Relaxed point defects in ZnTiN2 (Pmc21)

Each is one defect in a periodic cell, named by the atoms that it adds and removes. Nearby atoms may have rearranged, and its site needn't be the most stable one. Unless it was free, the lattice is the bulk crystal's, which may come from another functional.

One N vacancy (N47Ti24Zn24, charge +3), relaxed in r2SCAN+rVV10:
95
Lattice="0 0 -10.2236 9.8521 0 -5.1118 0 -11.3484 0" pbc="T T T"
N 6.581 -4.845 -13.439
N 8.272 -1.917 -13.435
N 6.572 -10.347 -13.312
N 8.203 -7.542 -13.323
Ti 8.196 -9.483 -12.764
Ti 6.565 -6.63 -12.798
Ti 9.837 -6.645 -12.809
Zn 8.204 -3.768 -12.809
Zn 6.595 -0.953 -12.783
Ti 4.939 -9.492 -12.742
Zn 9.594 -0.779 -12.632
N 4.929 -9.457 -10.898
N 8.209 -9.467 -10.919
N 1.648 -9.437 -10.898
N 3.289 -6.484 -10.866
N 6.573 -6.509 -10.884
N 9.85 -6.497 -10.9
N 1.642 -3.791 -10.791
N 3.27 -1.013 -10.782
N 4.914 -3.793 -10.747
N 8.197 -3.806 -10.748
N 6.556 -1.043 -10.749
Zn 1.638 -7.586 -10.272
Zn 4.933 -7.605 -10.28
Zn 8.207 -7.618 -10.273
Zn 3.279 -10.388 -10.239
Zn 6.568 -10.398 -10.232
Ti 3.281 -4.699 -10.239
Ti 6.556 -4.732 -10.24
Ti 9.822 -4.727 -10.238
Ti 4.902 -1.854 -10.184
Ti 8.191 -1.869 -10.187
N 8.154 -1.938 -8.353
N 9.816 -4.861 -8.337
N 0.008 -4.824 -8.315
N 3.283 -4.824 -8.314
N 6.56 -4.847 -8.328
N 4.877 -1.917 -8.324
N 0.004 -10.342 -8.215
N 3.283 -10.342 -8.215
N 6.565 -10.348 -8.201
N 9.851 -10.31 -8.214
N 1.641 -7.535 -8.202
N 4.931 -7.541 -8.212
N 8.209 -7.548 -8.205
Zn 9.669 -0.864 -7.755
Ti 1.643 -9.494 -7.651
Ti 4.942 -9.484 -7.652
Ti 3.297 -6.645 -7.697
Ti 6.57 -6.631 -7.685
Ti 9.842 -6.649 -7.669
Zn 4.944 -3.767 -7.696
Zn 8.187 -3.778 -7.697
Zn 6.55 -0.954 -7.667
Ti 8.198 -9.495 -7.628
Zn 1.645 -4.098 -7.542
Zn 3.549 -0.781 -7.527
N 4.936 -9.464 -5.807
N 8.218 -9.463 -5.784
N 1.646 -9.427 -5.811
N 3.285 -6.498 -5.788
N 6.569 -6.507 -5.771
N 9.845 -6.484 -5.756
N 4.939 -3.807 -5.635
N 8.224 -3.791 -5.636
N 1.642 -3.747 -5.601
N 0.064 -1.043 -5.603
N 3.225 -1.043 -5.606
N 6.582 -1.043 -5.633
Zn 1.638 -7.584 -5.155
Zn 4.935 -7.613 -5.164
Zn 8.208 -7.611 -5.166
Zn 6.575 -10.398 -5.119
Zn 0.017 -10.331 -5.115
Zn 3.277 -10.331 -5.115
Ti 3.314 -4.728 -5.125
Ti 6.582 -4.729 -5.128
Ti 4.947 -1.871 -5.073
Ti 8.239 -1.852 -5.072
Ti 1.644 -1.838 -4.939
N 3.321 -4.86 -3.224
N 4.988 -1.938 -3.238
N 3.287 -10.311 -3.103
N 1.642 -7.534 -3.088
N 4.925 -7.545 -3.095
N 1.645 -1.903 -2.965
Zn 1.641 -3.925 -2.691
Ti 3.292 -6.648 -2.556
Zn 4.954 -3.778 -2.583
Zn 3.475 -0.863 -2.636
Ti 1.643 -9.483 -2.516
Ti 1.643 -1.862 -0.959
N 0.015 -1.012 -0.565
Zn 0.021 -10.391 -0.014
Ti 0.003 -4.699 -0.016

One N vacancy (N47Ti24Zn24, charge -3), loosely relaxed in r2SCAN+rVV10:
95
Lattice="0 0 -10.2236 9.8521 0 -5.1118 0 -11.3484 0" pbc="T T T"
N 6.502 -4.813 -13.426
N 8.226 -2 -13.422
N 6.58 -10.357 -13.301
N 8.228 -7.563 -13.318
Zn 8.463 -3.95 -12.9
Ti 8.228 -9.486 -12.751
Ti 6.619 -6.599 -12.812
Zn 6.602 -1 -12.788
Ti 4.946 -9.489 -12.749
N 1.645 -9.444 -10.905
N 4.928 -9.442 -10.897
N 8.216 -9.448 -10.898
N 3.284 -6.509 -10.887
N 6.572 -6.498 -10.886
N 8.154 -3.784 -10.751
N 6.566 -1.005 -10.753
N 1.64 -3.807 -10.749
N 4.898 -3.776 -10.749
N 3.27 -1.012 -10.734
Zn 1.631 -7.577 -10.266
Zn 4.93 -7.579 -10.273
Zn 8.246 -7.571 -10.314
Ti 6.552 -4.701 -10.256
Zn 3.283 -10.388 -10.221
Zn 6.574 -10.387 -10.231
Ti 0.001 -4.821 -10.178
Ti 3.261 -4.71 -10.212
Ti 1.639 -1.892 -10.158
Ti 8.207 -1.861 -10.2
Ti 4.922 -1.837 -10.187
N 9.851 -4.831 -8.402
N 3.351 -4.804 -8.316
N 6.574 -4.837 -8.331
N 1.638 -1.998 -8.312
N 4.946 -1.877 -8.339
N 8.215 -1.9 -8.344
N 0.001 -10.371 -8.197
N 3.277 -10.358 -8.187
N 6.56 -10.321 -8.194
N 1.619 -7.569 -8.208
N 4.905 -7.54 -8.197
N 8.189 -7.547 -8.223
Ti 0.003 -6.429 -7.853
Zn 1.385 -3.946 -7.788
Ti 3.23 -6.592 -7.709
Ti 6.555 -6.622 -7.694
Zn 8.245 -3.764 -7.704
Zn 4.955 -3.726 -7.696
Zn 0.007 -1.005 -7.677
Zn 3.265 -1.003 -7.673
Zn 6.59 -0.947 -7.664
Ti 1.628 -9.488 -7.638
Ti 4.909 -9.488 -7.636
Ti 8.208 -9.483 -7.64
N 1.644 -9.449 -5.785
N 4.931 -9.44 -5.783
N 8.213 -9.442 -5.791
N 0 -6.501 -5.831
N 3.281 -6.495 -5.784
N 6.567 -6.507 -5.779
N 9.85 -6.548 -5.85
N 1.701 -3.783 -5.642
N 4.958 -3.773 -5.636
N 8.219 -3.807 -5.635
N 0.004 -1.021 -5.642
N 3.294 -1.004 -5.639
N 6.587 -1.012 -5.626
Ti 0.003 -4.714 -5.274
Zn 1.61 -7.571 -5.21
Zn 4.92 -7.577 -5.162
Zn 8.216 -7.576 -5.153
Zn 0.004 -10.4 -5.119
Zn 3.287 -10.386 -5.118
Zn 6.576 -10.39 -5.113
Ti 3.305 -4.699 -5.147
Ti 6.594 -4.714 -5.095
Ti 1.654 -1.861 -5.086
Ti 4.937 -1.837 -5.069
Ti 8.218 -1.893 -5.045
N 3.28 -4.84 -3.221
N 1.645 -1.9 -3.231
N 4.917 -1.879 -3.219
N 0.002 -10.328 -3.083
N 3.295 -10.324 -3.081
N 1.663 -7.544 -3.117
N 4.943 -7.54 -3.082
Ti -0.001 -6.604 -2.647
Ti 3.292 -6.623 -2.579
Zn 1.612 -3.767 -2.598
Zn 4.899 -3.733 -2.589
Zn 0.004 -0.96 -2.55
Ti 1.647 -9.482 -2.53
Zn 3.271 -0.948 -2.546
N 0.002 -1.031 -0.512
Zn 0.004 -10.403 -0.01

One N vacancy (N47Ti24Zn24, charge +1), relaxed in r2SCAN+rVV10:
95
Lattice="0 0 -10.2236 9.8521 0 -5.1118 0 -11.3484 0" pbc="T T T"
N 6.571 -4.854 -13.44
N 8.235 -1.911 -13.44
N 6.578 -10.335 -13.307
N 8.227 -7.551 -13.31
Ti 8.229 -9.519 -12.751
Ti 6.575 -6.643 -12.801
Zn 8.209 -3.769 -12.818
Zn 6.576 -0.952 -12.784
Ti 4.932 -9.504 -12.744
N 4.931 -9.45 -10.894
N 8.216 -9.462 -10.906
N 1.65 -9.431 -10.907
N 3.286 -6.486 -10.876
N 6.573 -6.509 -10.886
N 1.643 -3.779 -10.756
N 8.208 -3.807 -10.752
N 4.927 -3.799 -10.75
N 3.247 -1.01 -10.738
N 6.555 -1.029 -10.748
Zn 1.64 -7.584 -10.27
Zn 4.927 -7.597 -10.271
Zn 8.216 -7.612 -10.274
Ti 1.647 -1.864 -10.321
Zn 0.021 -10.366 -10.23
Zn 3.283 -10.363 -10.228
Zn 6.572 -10.394 -10.228
Ti 3.288 -4.708 -10.223
Ti 6.57 -4.727 -10.241
Ti 4.92 -1.852 -10.181
Ti 8.205 -1.853 -10.192
N 6.571 -4.855 -8.326
N 0.036 -4.806 -8.315
N 3.254 -4.806 -8.314
N 4.905 -1.912 -8.335
N 8.205 -1.901 -8.342
N 0.02 -10.402 -8.198
N 3.267 -10.402 -8.196
N 6.562 -10.337 -8.195
N 1.643 -7.558 -8.2
N 4.91 -7.551 -8.199
N 8.212 -7.549 -8.2
Zn 1.645 -3.49 -7.786
Ti 0.014 -6.614 -7.698
Ti 3.271 -6.614 -7.697
Ti 6.562 -6.645 -7.687
Ti 9.85 -6.624 -7.685
Zn 4.935 -3.769 -7.708
Zn 8.214 -3.757 -7.717
Zn 0.05 -1.015 -7.684
Zn 3.228 -1.02 -7.69
Zn 6.562 -0.954 -7.671
Zn 9.841 -0.945 -7.709
Ti 1.642 -9.524 -7.632
Ti 4.912 -9.52 -7.64
Ti 8.208 -9.506 -7.63
N 1.646 -9.456 -5.786
N 4.931 -9.46 -5.795
N 8.219 -9.456 -5.78
N 0 -6.505 -5.784
N 3.28 -6.504 -5.784
N 6.565 -6.512 -5.772
N 9.849 -6.488 -5.764
N 1.644 -3.781 -5.686
N 0.011 -1.035 -5.667
N 3.276 -1.034 -5.668
N 4.933 -3.804 -5.64
N 8.214 -3.795 -5.636
N 6.583 -1.029 -5.633
Zn 1.638 -7.603 -5.164
Zn 4.917 -7.608 -5.166
Zn 8.212 -7.604 -5.156
Ti 0.009 -4.716 -5.156
Ti 3.279 -4.716 -5.157
Zn 0.005 -10.401 -5.123
Zn 3.289 -10.399 -5.126
Zn 6.573 -10.393 -5.116
Ti 6.57 -4.727 -5.131
Ti 9.85 -4.71 -5.112
Ti 1.643 -1.855 -5.068
Ti 4.932 -1.851 -5.075
Ti 8.221 -1.849 -5.066
N 0.003 -4.843 -3.235
N 3.284 -4.845 -3.236
N 1.641 -1.901 -3.207
N 4.93 -1.902 -3.223
N -0.001 -10.338 -3.089
N 3.289 -10.337 -3.091
N 1.641 -7.537 -3.09
N 4.924 -7.546 -3.09
Ti 3.285 -6.625 -2.574
Zn 1.644 -3.77 -2.636
Zn 4.927 -3.761 -2.606
Zn 3.293 -0.944 -2.594
Ti 1.644 -9.498 -2.531
N 0.043 -1.013 -0.514

One N vacancy (N47Ti24Zn24, charge -1, atomic moments summing to 1.5 μB), loosely relaxed in r2SCAN+rVV10:
95
Lattice="0 0 -10.2236 9.8521 0 -5.1118 0 -11.3484 0" pbc="T T T"
N 6.59 -4.83 -13.422
N 8.23 -1.957 -13.436
N 6.58 -10.347 -13.305
N 8.22 -7.538 -13.321
Zn 8.443 -3.854 -12.871
Ti 6.586 -6.622 -12.807
Zn 6.591 -0.987 -12.788
Ti 4.936 -9.503 -12.749
Ti 8.22 -9.488 -12.749
N 1.646 -9.446 -10.905
N 4.927 -9.446 -10.899
N 8.216 -9.442 -10.899
N 3.283 -6.499 -10.891
N 6.569 -6.502 -10.888
N 1.633 -3.815 -10.752
N 4.91 -3.799 -10.754
N 8.193 -3.796 -10.765
N 6.566 -1.013 -10.755
N 3.274 -1.018 -10.743
Zn 1.642 -7.592 -10.276
Zn 4.927 -7.591 -10.278
Zn 8.237 -7.576 -10.306
Ti 6.563 -4.71 -10.26
Zn 3.285 -10.394 -10.226
Zn 6.574 -10.392 -10.234
Ti 0.001 -4.762 -10.171
Ti 3.268 -4.712 -10.225
Ti 1.64 -1.872 -10.172
Ti 8.21 -1.851 -10.198
Ti 4.923 -1.845 -10.188
N 9.851 -4.851 -8.365
N 3.265 -4.83 -8.312
N 6.558 -4.841 -8.341
N 1.635 -1.958 -8.323
N 4.936 -1.898 -8.34
N 8.215 -1.907 -8.346
N 0.002 -10.342 -8.2
N 3.276 -10.347 -8.192
N 6.566 -10.332 -8.199
N 1.631 -7.538 -8.21
N 4.918 -7.545 -8.204
N 8.206 -7.539 -8.219
Ti 0 -6.488 -7.823
Zn 1.415 -3.854 -7.758
Ti 3.266 -6.621 -7.696
Ti 6.562 -6.625 -7.697
Ti 9.85 -6.619 -7.701
Zn 8.22 -3.763 -7.718
Zn 4.913 -3.748 -7.711
Zn 0.007 -0.962 -7.676
Zn 3.276 -0.988 -7.673
Zn 6.58 -0.956 -7.671
Ti 1.636 -9.488 -7.636
Ti 4.919 -9.503 -7.636
Ti 8.21 -9.496 -7.642
N 0.002 -6.489 -5.855
N 1.646 -9.442 -5.786
N 4.934 -9.445 -5.787
N 8.214 -9.447 -5.793
N 3.283 -6.5 -5.777
N 6.568 -6.498 -5.78
N 9.85 -6.517 -5.782
N 1.66 -3.794 -5.653
N 4.943 -3.798 -5.642
N 8.222 -3.815 -5.641
N 0.002 -1.013 -5.643
N 3.291 -1.012 -5.641
N 6.581 -1.019 -5.634
Zn 1.617 -7.577 -5.191
Zn 4.925 -7.589 -5.166
Zn 8.206 -7.593 -5.165
Ti 0.001 -4.721 -5.204
Zn 0.005 -10.393 -5.118
Zn 3.289 -10.39 -5.121
Zn 6.575 -10.396 -5.117
Ti 3.29 -4.709 -5.148
Ti 6.587 -4.712 -5.111
Ti 8.217 -1.872 -5.062
Ti 1.647 -1.85 -5.085
Ti 4.933 -1.845 -5.074
N 3.294 -4.841 -3.227
N 1.646 -1.909 -3.234
N 4.927 -1.897 -3.226
N 0.002 -10.335 -3.086
N 3.29 -10.333 -3.086
N 1.643 -7.54 -3.104
N 4.932 -7.543 -3.091
Ti 3.286 -6.625 -2.585
Zn 1.63 -3.764 -2.604
Zn 4.943 -3.748 -2.601
Zn 0.005 -0.963 -2.557
Zn 3.282 -0.958 -2.555
Ti 1.645 -9.497 -2.53
N 0.002 -1.026 -0.521
Zn 0.004 -10.399 -0.012

One N vacancy (N47Ti24Zn24, charge -2, atomic moments summing to 0.8 μB), loosely relaxed in r2SCAN+rVV10:
95
Lattice="0 0 -10.2236 9.8521 0 -5.1118 0 -11.3484 0" pbc="T T T"
Ti 9.85 -4.768 -15.218
N 6.504 -4.819 -13.432
N 8.225 -1.994 -13.426
N 6.578 -10.356 -13.304
N 8.219 -7.56 -13.322
Zn 8.434 -3.93 -12.895
Ti 8.221 -9.493 -12.75
Ti 6.603 -6.608 -12.817
Zn 6.596 -0.998 -12.791
Ti 4.941 -9.497 -12.75
N 1.642 -9.445 -10.907
N 4.927 -9.441 -10.899
N 8.217 -9.442 -10.897
N 3.281 -6.502 -10.893
N 6.572 -6.496 -10.89
N 4.91 -3.784 -10.753
N 8.188 -3.798 -10.762
N 6.569 -1.008 -10.758
N 1.634 -3.804 -10.746
N 3.274 -1.013 -10.741
Zn 1.639 -7.586 -10.27
Zn 4.928 -7.581 -10.277
Zn 8.241 -7.571 -10.311
Ti 6.562 -4.706 -10.258
Zn 3.284 -10.39 -10.226
Zn 6.574 -10.388 -10.235
Ti 3.267 -4.706 -10.221
Ti 1.643 -1.879 -10.161
Ti 8.21 -1.856 -10.208
Ti 4.924 -1.838 -10.19
N 8.217 -1.906 -8.355
N 3.35 -4.816 -8.324
N 6.577 -4.84 -8.338
N 1.641 -1.993 -8.314
N 4.948 -1.883 -8.342
N 0.001 -10.364 -8.197
N 3.278 -10.357 -8.191
N 6.564 -10.324 -8.199
N 1.628 -7.564 -8.213
N 4.914 -7.542 -8.201
N 8.209 -7.538 -8.217
Ti 0.002 -6.456 -7.841
Zn 1.424 -3.929 -7.783
Ti 3.245 -6.603 -7.708
Ti 6.56 -6.626 -7.695
Ti 9.849 -6.611 -7.693
Zn 8.235 -3.759 -7.702
Zn 4.953 -3.73 -7.703
Zn 0.008 -0.999 -7.682
Zn 3.272 -1.001 -7.678
Zn 6.591 -0.949 -7.67
Ti 1.634 -9.495 -7.639
Ti 4.913 -9.495 -7.638
Ti 8.21 -9.49 -7.643
N 0 -6.49 -5.858
N 1.644 -9.442 -5.785
N 4.932 -9.44 -5.787
N 8.216 -9.443 -5.794
N 3.28 -6.492 -5.781
N 6.567 -6.5 -5.781
N 9.85 -6.509 -5.778
N 1.671 -3.795 -5.65
N 4.947 -3.783 -5.64
N 8.224 -3.802 -5.636
N 0.004 -1.017 -5.648
N 3.291 -1.006 -5.644
N 6.584 -1.013 -5.632
Zn 1.614 -7.571 -5.203
Zn 4.92 -7.58 -5.166
Zn 8.207 -7.585 -5.157
Ti 0.003 -4.723 -5.219
Zn 0.004 -10.397 -5.121
Zn 3.287 -10.387 -5.122
Zn 6.575 -10.391 -5.116
Ti 3.296 -4.703 -5.146
Ti 6.589 -4.708 -5.101
Ti 1.65 -1.854 -5.094
Ti 4.935 -1.838 -5.076
Ti 8.216 -1.879 -5.05
N 0 -4.849 -3.262
N 3.276 -4.843 -3.223
N 1.645 -1.906 -3.241
N 4.916 -1.881 -3.227
N 0.001 -10.335 -3.086
N 3.29 -10.325 -3.086
N 1.639 -7.538 -3.108
N 4.935 -7.542 -3.086
Ti 3.285 -6.628 -2.583
Zn 1.619 -3.761 -2.591
Zn 4.901 -3.731 -2.594
Zn 0.005 -0.965 -2.555
Zn 3.271 -0.95 -2.552
Ti 1.643 -9.49 -2.532
N 0.003 -1.032 -0.517
Zn 0.003 -10.404 -0.01

One Zn vacancy (N48Ti24Zn23, charge -2), loosely relaxed in r2SCAN+rVV10:
95
Lattice="0 0 -10.2236 9.8521 0 -5.1118 0 -11.3484 0" pbc="T T T"
N 6.562 -4.849 -13.449
N 8.211 -1.904 -13.446
N 6.569 -10.34 -13.318
N 9.849 -10.334 -13.314
N 8.198 -7.552 -13.322
Ti 8.211 -9.5 -12.761
Ti 6.562 -6.639 -12.805
Zn 8.212 -3.761 -12.834
Zn 6.566 -0.955 -12.793
Ti 4.926 -9.501 -12.748
N 1.651 -9.589 -10.956
N 4.94 -9.452 -10.896
N 8.214 -9.444 -10.914
N 6.577 -6.512 -10.895
N 9.847 -6.508 -10.9
N 3.403 -6.413 -10.91
N 1.64 -3.778 -10.782
N 4.952 -3.778 -10.764
N 8.204 -3.807 -10.764
N 3.304 -1.03 -10.758
N 6.581 -1.007 -10.762
Zn 4.888 -7.602 -10.276
Zn 8.219 -7.597 -10.271
Ti 3.286 -4.702 -10.254
Ti 6.565 -4.727 -10.254
Zn 3.281 -10.368 -10.233
Zn 6.58 -10.387 -10.235
Ti 8.215 -1.852 -10.2
Ti 1.642 -1.836 -10.206
Ti 4.94 -1.841 -10.189
N 1.646 -1.895 -8.355
N 8.212 -1.908 -8.353
N 6.568 -4.85 -8.337
N 0 -4.833 -8.326
N 3.279 -4.831 -8.33
N 4.933 -1.905 -8.337
N 3.291 -10.333 -8.2
N 6.57 -10.34 -8.207
N 9.82 -10.34 -8.222
N 4.933 -7.551 -8.209
N 8.21 -7.548 -8.207
N 1.641 -7.54 -8.098
Ti 1.642 -9.477 -7.658
Ti 0.019 -6.64 -7.727
Ti 3.261 -6.637 -7.729
Ti 6.57 -6.64 -7.692
Zn 4.92 -3.762 -7.725
Zn 8.216 -3.761 -7.719
Zn 1.639 -3.75 -7.73
Zn 6.576 -0.954 -7.68
Zn 0.006 -0.949 -7.685
Zn 3.288 -0.949 -7.686
Zn 9.849 -0.942 -7.674
Ti 4.93 -9.5 -7.649
Ti 8.212 -9.502 -7.635
N 1.647 -9.455 -5.797
N 8.207 -9.456 -5.783
N 4.931 -9.44 -5.802
N 3.279 -6.503 -5.792
N 6.552 -6.513 -5.781
N 9.728 -6.412 -5.796
N 1.639 -3.799 -5.656
N 4.928 -3.806 -5.653
N 0.002 -1.02 -5.653
N 3.284 -1.019 -5.654
N 8.18 -3.779 -5.649
N 6.558 -1.006 -5.65
N 9.834 -1.029 -5.646
Zn 4.904 -7.592 -5.162
Zn 8.245 -7.606 -5.165
Zn 0.008 -10.388 -5.125
Zn 3.289 -10.387 -5.124
Zn 6.564 -10.386 -5.124
Zn 1.638 -7.606 -5.14
Ti 0 -4.731 -5.147
Ti 3.279 -4.729 -5.149
Ti 6.564 -4.727 -5.142
Ti 9.846 -4.701 -5.139
Ti 4.924 -1.851 -5.089
Ti 1.643 -1.848 -5.084
Ti 8.199 -1.842 -5.075
N 0.002 -4.837 -3.241
N 3.275 -4.839 -3.243
N 1.645 -1.886 -3.237
N 4.93 -1.909 -3.242
N 3.319 -10.339 -3.109
N 1.64 -7.53 -3.066
N 4.923 -7.547 -3.096
Zn 4.911 -3.762 -2.611
Zn 1.638 -3.746 -2.617
Zn 3.294 -0.941 -2.564
Ti 1.643 -9.513 -2.496
Ti 0.007 -6.625 -2.534
Ti 3.274 -6.625 -2.536
Zn 0.021 -10.365 -0.011

One Zn vacancy (N48Ti24Zn23, charge -1, atomic moments summing to 0.7 μB), loosely relaxed in r2SCAN+rVV10:
95
Lattice="0 0 -10.2236 9.8521 0 -5.1118 0 -11.3484 0" pbc="T T T"
N 8.212 -1.901 -13.45
N 6.564 -4.846 -13.446
N 6.572 -10.337 -13.313
N 8.198 -7.555 -13.318
Ti 4.934 -9.493 -12.761
Ti 6.567 -6.632 -12.801
Zn 8.214 -3.761 -12.834
Zn 6.569 -0.957 -12.789
Ti 8.21 -9.496 -12.745
N 1.646 -9.677 -10.98
N 4.938 -9.441 -10.912
N 8.205 -9.439 -10.898
N 6.574 -6.505 -10.891
N 9.846 -6.507 -10.901
N 3.39 -6.425 -10.905
N 1.64 -3.774 -10.779
N 4.943 -3.772 -10.76
N 8.205 -3.806 -10.763
N 3.298 -0.992 -10.764
N 6.575 -1.006 -10.758
Zn 9.84 -10.403 -10.26
Zn 4.892 -7.593 -10.266
Zn 8.212 -7.585 -10.27
Ti 3.283 -4.703 -10.252
Ti 6.563 -4.719 -10.252
Zn 3.314 -10.358 -10.215
Zn 6.569 -10.39 -10.232
Ti 8.211 -1.854 -10.198
Ti 1.645 -1.83 -10.21
Ti 4.934 -1.835 -10.188
N 1.647 -1.894 -8.364
N 8.21 -1.905 -8.351
N 0.003 -4.836 -8.327
N 3.279 -4.838 -8.329
N 6.565 -4.845 -8.335
N 4.933 -1.9 -8.34
N 0.003 -10.326 -8.192
N 3.287 -10.324 -8.19
N 6.564 -10.335 -8.202
N 9.834 -10.347 -8.226
N 4.935 -7.556 -8.202
N 8.207 -7.546 -8.203
N 1.641 -7.558 -8.1
Ti 0.019 -6.642 -7.729
Ti 3.262 -6.643 -7.729
Ti 6.566 -6.631 -7.689
Zn 1.642 -3.75 -7.731
Zn 4.917 -3.76 -7.724
Zn 8.213 -3.759 -7.718
Zn 0.009 -0.954 -7.689
Zn 3.286 -0.952 -7.691
Zn 6.575 -0.954 -7.675
Ti 1.642 -9.478 -7.622
Ti 4.929 -9.496 -7.628
Ti 8.205 -9.495 -7.649
Ti 9.848 -6.62 -7.641
N 1.643 -9.453 -5.754
N 4.936 -9.442 -5.777
N 8.211 -9.445 -5.798
N 3.283 -6.504 -5.791
N 6.551 -6.508 -5.779
N 9.744 -6.427 -5.791
N 1.641 -3.803 -5.657
N 4.929 -3.805 -5.652
N 0.002 -1.025 -5.656
N 3.285 -1.025 -5.657
N 9.84 -1.005 -5.653
N 8.189 -3.778 -5.648
N 6.565 -1.006 -5.645
Zn 3.294 -10.405 -5.152
Zn 1.639 -7.578 -5.162
Zn 4.906 -7.583 -5.16
Zn 8.232 -7.594 -5.159
Zn 6.575 -10.391 -5.118
Zn 9.837 -10.375 -5.104
Ti -0.001 -4.731 -5.146
Ti 3.283 -4.728 -5.146
Ti 6.568 -4.721 -5.139
Ti 9.85 -4.706 -5.139
Ti 1.643 -1.855 -5.084
Ti 4.929 -1.853 -5.087
Ti 8.205 -1.842 -5.075
N 0 -4.84 -3.237
N 3.279 -4.842 -3.238
N 1.646 -1.896 -3.238
N 4.933 -1.906 -3.241
N 3.298 -10.347 -3.11
N 1.641 -7.542 -3.054
N 4.928 -7.546 -3.092
Ti 1.641 -9.496 -2.651
Zn 1.639 -3.755 -2.613
Zn 4.913 -3.76 -2.607
Zn 0.002 -0.96 -2.573
Zn 3.293 -0.96 -2.573
Ti 3.288 -6.62 -2.53

One Ti vacancy (N48Ti23Zn24, charge -4), loosely relaxed in r2SCAN+rVV10:
95
Lattice="0 0 -10.2236 9.8521 0 -5.1118 0 -11.3484 0" pbc="T T T"
N 6.558 -4.836 -13.429
N 8.206 -1.894 -13.448
N 6.555 -10.338 -13.316
N 8.187 -7.546 -13.325
Zn 8.222 -3.76 -12.893
Ti 4.926 -9.493 -12.754
Ti 8.205 -9.492 -12.785
Ti 6.574 -6.617 -12.813
N 9.849 -4.854 -12.811
Zn 6.57 -0.965 -12.791
Ti 9.851 -6.637 -12.703
N 8.206 -9.486 -10.937
N 1.66 -9.445 -10.88
N 4.94 -9.437 -10.905
N 3.279 -6.527 -10.907
N 6.566 -6.519 -10.901
N 9.851 -6.645 -10.767
N 4.947 -3.798 -10.76
N 1.832 -3.695 -10.808
N 3.303 -0.978 -10.751
N 6.552 -1.008 -10.757
N 8.152 -3.773 -10.725
Zn 4.905 -7.578 -10.281
Zn 8.175 -7.646 -10.254
Zn 1.562 -7.529 -10.307
Ti 3.25 -4.7 -10.266
Zn 3.296 -10.387 -10.237
Zn 6.568 -10.402 -10.231
Ti 6.564 -4.722 -10.242
Ti 1.651 -1.883 -10.212
Ti 4.915 -1.86 -10.202
Ti 8.201 -1.854 -10.192
N 8.207 -1.896 -8.351
N 6.57 -4.851 -8.338
N 3.291 -4.837 -8.322
N 1.651 -1.895 -8.339
N 4.932 -1.906 -8.347
N 0.001 -10.327 -8.224
N 3.299 -10.338 -8.205
N 6.564 -10.337 -8.201
N 4.915 -7.552 -8.213
N 8.154 -7.586 -8.221
N 1.663 -7.546 -8.213
Zn 1.627 -3.762 -7.784
Ti 1.649 -9.491 -7.674
Ti 3.274 -6.616 -7.7
Ti 6.568 -6.634 -7.69
Ti 9.85 -6.607 -7.728
Zn 4.942 -3.765 -7.715
Zn 8.311 -3.778 -7.657
Zn 0.004 -0.962 -7.691
Zn 3.289 -0.967 -7.68
Zn 6.574 -0.968 -7.668
Ti 4.927 -9.493 -7.642
Ti 8.204 -9.492 -7.611
N 9.851 -6.633 -5.951
N 1.653 -9.484 -5.825
N 4.919 -9.438 -5.793
N 8.197 -9.444 -5.767
N 3.282 -6.519 -5.787
N 6.571 -6.526 -5.796
N 4.904 -3.798 -5.65
N 8.019 -3.695 -5.688
N 0.001 -1.024 -5.653
N 1.699 -3.775 -5.616
N 3.303 -1.009 -5.647
N 6.552 -0.978 -5.64
Ti -0.001 -4.741 -5.339
Zn 4.945 -7.578 -5.172
Zn 8.286 -7.529 -5.195
Zn 0.004 -10.401 -5.128
Zn 3.292 -10.403 -5.121
Zn 6.563 -10.387 -5.124
Zn 1.674 -7.646 -5.136
Ti 3.287 -4.721 -5.131
Ti 6.597 -4.702 -5.15
Ti 1.654 -1.855 -5.082
Ti 4.94 -1.86 -5.09
Ti 8.204 -1.881 -5.096
N 0 -4.8 -3.368
N 3.282 -4.852 -3.227
N 1.649 -1.892 -3.242
N 4.926 -1.907 -3.234
N 0 -10.313 -3.096
N 3.289 -10.338 -3.089
N 1.696 -7.587 -3.105
N 4.934 -7.555 -3.102
Ti 3.283 -6.635 -2.578
Zn 1.541 -3.776 -2.554
Zn 4.908 -3.765 -2.601
Zn 0.002 -0.955 -2.577
Zn 3.284 -0.97 -2.555
Ti 1.649 -9.493 -2.5
N 0.002 -1.024 -0.561
Zn 0.003 -10.409 -0.04
